Relaxed crystal structures

Li2ZnSiC2 (I-42d), relaxed in r2SCAN:
{"group": "I-42d", "cell": {"a": 4.84, "c": 9.544}, "sites": [["Si", "4a", 0, 0, 0], ["Zn", "4b", 0, 0, 0.5], ["Li", "8c", 0, 0, 0.2603], ["C", "8d", 0.207, 0.25, 0.125]]}

Li2MgSiC2 (I-42d), relaxed in r2SCAN:
{"group": "I-42d", "cell": {"a": 4.944, "c": 9.669}, "sites": [["Si", "4a", 0, 0, 0], ["Mg", "4b", 0, 0, 0.5], ["Li", "8c", 0, 0, 0.2543], ["C", "8d", 0.2024, 0.25, 0.125]]}

CaBeSi2C3 (P63/mmc), relaxed in r2SCAN:
{"group": "P6_3/mmc", "cell": {"a": 3.164, "c": 17.186}, "sites": [["Ca", "2a", 0, 0, 0], ["Be", "2c", "1/3", "2/3", 0.25], ["Si", "4f", "1/3", "2/3", 0.6446], ["C", "2d", "1/3", "2/3", 0.75], ["C", "4f", "1/3", "2/3", 0.1052]]}

LiAlSi2C3 (P63/mmc), relaxed in r2SCAN:
{"group": "P6_3/mmc", "cell": {"a": 3.213, "c": 16.469}, "sites": [["Li", "2a", 0, 0, 0], ["Al", "2c", "1/3", "2/3", 0.25], ["Si", "4f", "1/3", "2/3", 0.6307], ["C", "2d", "1/3", "2/3", 0.75], ["C", "4f", "1/3", "2/3", 0.1042]]}

MgAl2SiC3 (Pmmn), relaxed in r2SCAN:
{"group": "Pmmn", "origin": 2, "cell": {"a": 3.264, "b": 16.481, "c": 5.706}, "sites": [["Mg", "4e", 0.25, -0.0023, 0.2527], ["Al", "2a", 0.25, 0.25, 0.5808], ["Al", "2b", 0.25, 0.75, 0.9125], ["Si", "4e", 0.25, 0.1301, 0.909], ["Al", "4e", 0.25, 0.8705, 0.5788], ["C", "2a", 0.25, 0.25, 0.9148], ["C", "2b", 0.25, 0.75, 0.5825], ["C", "4e", 0.25, 0.0924, 0.5979], ["C", "4e", 0.25, 0.9013, 0.9298]]}

Al4SiC4 (Pmmn), relaxed in r2SCAN:
{"group": "Pmmn", "origin": 2, "cell": {"a": 3.261, "b": 21.597, "c": 5.696}, "sites": [["Al", "2a", 0.25, 0.25, 0.0792], ["Al", "2b", 0.25, 0.75, 0.4105], ["Al", "4e", 0.25, 0.0459, 0.087], ["Al", "4e", 0.25, 0.1571, 0.7474], ["Al", "4e", 0.25, 0.5463, 0.4188], ["Si", "4e", 0.25, 0.6586, 0.7413], ["C", "2a", 0.25, 0.25, 0.7513], ["C", "2b", 0.25, 0.75, 0.7468], ["C", "4e", 0.25, 0.0008, 0.7521], ["C", "4e", 0.25, 0.1365, 0.0984], ["C", "4e", 0.25, 0.6348, 0.4299]]}

Al4SiC4 (Pmmn), relaxed in LDA:
{"group": "Pmmn", "origin": 2, "cell": {"a": 3.24, "b": 21.459, "c": 5.661}, "sites": [["Al", "2a", 0.25, 0.25, 0.0788], ["Al", "2b", 0.25, 0.75, 0.4108], ["Al", "4e", 0.25, 0.046, 0.0868], ["Al", "4e", 0.25, 0.1568, 0.7477], ["Al", "4e", 0.25, 0.5463, 0.4188], ["Si", "4e", 0.25, 0.6586, 0.7419], ["C", "2a", 0.25, 0.25, 0.751], ["C", "2b", 0.25, 0.75, 0.7471], ["C", "4e", 0.25, 0.0008, 0.7522], ["C", "4e", 0.25, 0.1366, 0.0986], ["C", "4e", 0.25, 0.6349, 0.4302]]}

MgAl2SiC3 (Pmn21), relaxed in r2SCAN:
{"group": "Pmn2_1", "cell": {"a": 3.263, "b": 5.702, "c": 16.518}, "sites": [["Mg", "2a", 0, 0.2591, 0.9977], ["Mg", "2a", 0, 0.2466, 0.5027], ["Al", "2a", 0, 0.58, 0.2608], ["Al", "2a", 0, 0.9131, 0.7406], ["Si", "2a", 0, 0.9024, 0.1305], ["Si", "2a", 0, 0.9135, 0.3702], ["Al", "2a", 0, 0.5894, 0.8717], ["Al", "2a", 0, 0.5706, 0.6309], ["C", "2a", 0, 0.9142, 0.2509], ["C", "2a", 0, 0.5834, 0.7509], ["C", "2a", 0, 0.5973, 0.0892], ["C", "2a", 0, 0.5959, 0.4043], ["C", "2a", 0, 0.9333, 0.9062], ["C", "2a", 0, 0.9296, 0.6027]]}

Mg3BeAl4Si4C9 (Cmcm), relaxed in LDA:
{"group": "Cmcm", "cell": {"a": 9.565, "b": 5.531, "c": 16.318}, "sites": [["Mg", "4a", 0, 0, 0], ["Mg", "8e", 0.3319, 0, 0], ["Be", "4c", 0, 0.3413, 0.25], ["Al", "8g", 0.3349, 0.3345, 0.25], ["C", "4c", 0, 0.6493, 0.25], ["C", "8g", 0.3434, 0.6793, 0.25], ["Al", "8f", 0, 0.6594, 0.1316], ["Si", "16h", 0.3376, 0.6743, 0.1332], ["C", "8f", 0, 0.3165, 0.0889], ["C", "16h", 0.3237, 0.3466, 0.0987]]}

Mg3BeAl4Si4C9 (Cmcm), relaxed in r2SCAN:
{"group": "Cmcm", "cell": {"a": 9.632, "b": 5.568, "c": 16.447}, "sites": [["Mg", "4a", 0, 0, 0], ["Mg", "8e", 0.3322, 0, 0], ["Be", "4c", 0, 0.3417, 0.25], ["Al", "8g", 0.3348, 0.3346, 0.25], ["C", "4c", 0, 0.6503, 0.25], ["C", "8g", 0.343, 0.6789, 0.25], ["Al", "8f", 0, 0.6597, 0.1321], ["Si", "16h", 0.3375, 0.6741, 0.1334], ["C", "8f", 0, 0.3164, 0.0896], ["C", "16h", 0.3238, 0.3465, 0.099]]}

Mg5BeAl8Si6C15 (Cmcm), relaxed in LDA:
{"group": "Cmcm", "cell": {"a": 16.08, "b": 5.571, "c": 16.386}, "sites": [["Mg", "4a", 0, 0, 0], ["Mg", "8e", 0.2006, 0, 0], ["Mg", "8e", 0.4033, 0, 0], ["Be", "4c", 0, 0.3211, 0.25], ["Al", "8g", 0.1964, 0.3277, 0.25], ["Al", "8g", 0.4033, 0.3343, 0.25], ["C", "4c", 0, 0.6378, 0.25], ["C", "8g", 0.2, 0.6671, 0.25], ["C", "8g", 0.4063, 0.671, 0.25], ["Si", "8f", 0, 0.6418, 0.1319], ["Si", "16h", 0.1992, 0.6663, 0.1316], ["Al", "16h", 0.403, 0.668, 0.1314], ["C", "8f", 0, 0.3375, 0.0852], ["C", "16h", 0.2062, 0.3408, 0.0977], ["C", "16h", 0.4012, 0.3128, 0.0983]]}

Li2HgSiC2 (I-42d), relaxed in r2SCAN:
{"group": "I-42d", "cell": {"a": 5.111, "c": 9.89}, "sites": [["Si", "4a", 0, 0, 0], ["Hg", "4b", 0, 0, 0.5], ["Li", "8c", 0, 0, 0.2572], ["C", "8d", 0.1716, 0.25, 0.125]]}
